Relaxed surfaces of TiIrAs (F-43m)

Miller indices refer to the conventional cell with roughly a = 5.9 Å. A slab's termination, or an adsorbate's site, needn't be the most stable one. Unless it was free, the lattice is the bulk crystal's, which may come from another functional.

A (110) slab (4 As, 4 Ir and 4 Ti atoms), relaxed in RPBE:
12
Lattice="4.2239 0 0 0 5.9735 0 0 0 21.0358" pbc="T T F"
As 0 5.874 7.223
Ti 0 3.006 7.44
Ir 2.112 1.529 7.501
Ti 2.112 0.024 9.41
As 2.112 3.028 9.477
Ir 0 4.459 9.48
As 0 0.042 11.559
Ir 2.112 1.473 11.556
Ti 0 3.011 11.626
Ir 0 4.515 13.535
Ti 2.112 0.02 13.596
As 2.112 2.887 13.813

A (110) slab with H added as an adsorbate (8 As, 1 H, 8 Ir and 8 Ti atoms), relaxed in RPBE with the first 12 atoms held:
25
Lattice="4.2239 5.9735 0 -4.2239 5.9735 0 0 0 21.0358" pbc="T T F"
As 0 5.874 5.973
As 0 11.847 5.973
Ti 0 3.006 6.19
Ti 0 8.98 6.19
Ir -2.112 7.502 6.251
Ir 2.112 7.502 6.251
As -2.112 3.028 8.227
As 2.112 3.028 8.227
Ir 0 4.459 8.23
Ti -2.112 5.998 8.16
Ti 2.112 5.998 8.16
Ir 0 10.433 8.23
As 0 0.019 10.285
As 0 6.027 10.311
Ir -2.121 7.454 10.315
Ir 2.121 7.454 10.315
Ti 0 3.02 10.375
Ti 0 8.96 10.358
Ir 0 4.556 12.294
Ti -2.109 6.054 12.393
Ti 2.109 6.054 12.393
Ir 0 10.549 12.371
As -2.077 8.969 12.491
As 2.077 8.969 12.491
H 0 0.029 13.345

A (110) slab with H added as an adsorbate (8 As, 1 H, 8 Ir and 8 Ti atoms), relaxed in RPBE with the first 12 atoms held:
25
Lattice="4.2239 5.9735 0 -4.2239 5.9735 0 0 0 21.0358" pbc="T T F"
As 0 5.874 5.973
As 0 11.847 5.973
Ti 0 3.006 6.19
Ti 0 8.98 6.19
Ir -2.112 7.502 6.251
Ir 2.112 7.502 6.251
As -2.112 3.028 8.227
As 2.112 3.028 8.227
Ir 0 4.459 8.23
Ti -2.112 5.998 8.16
Ti 2.112 5.998 8.16
Ir 0 10.433 8.23
As -0.006 0.05 10.306
As 0.008 5.991 10.298
Ir -2.105 7.449 10.306
Ir 2.105 7.459 10.318
Ti 0.009 2.991 10.365
Ti -0.003 8.986 10.367
Ir 0 10.513 12.287
Ir 0.061 4.579 12.392
Ti -2.126 6.031 12.365
Ti 2.132 6.054 12.4
As -2.08 2.982 12.511
As 2.076 2.993 12.464
H -0.452 5.839 13.46
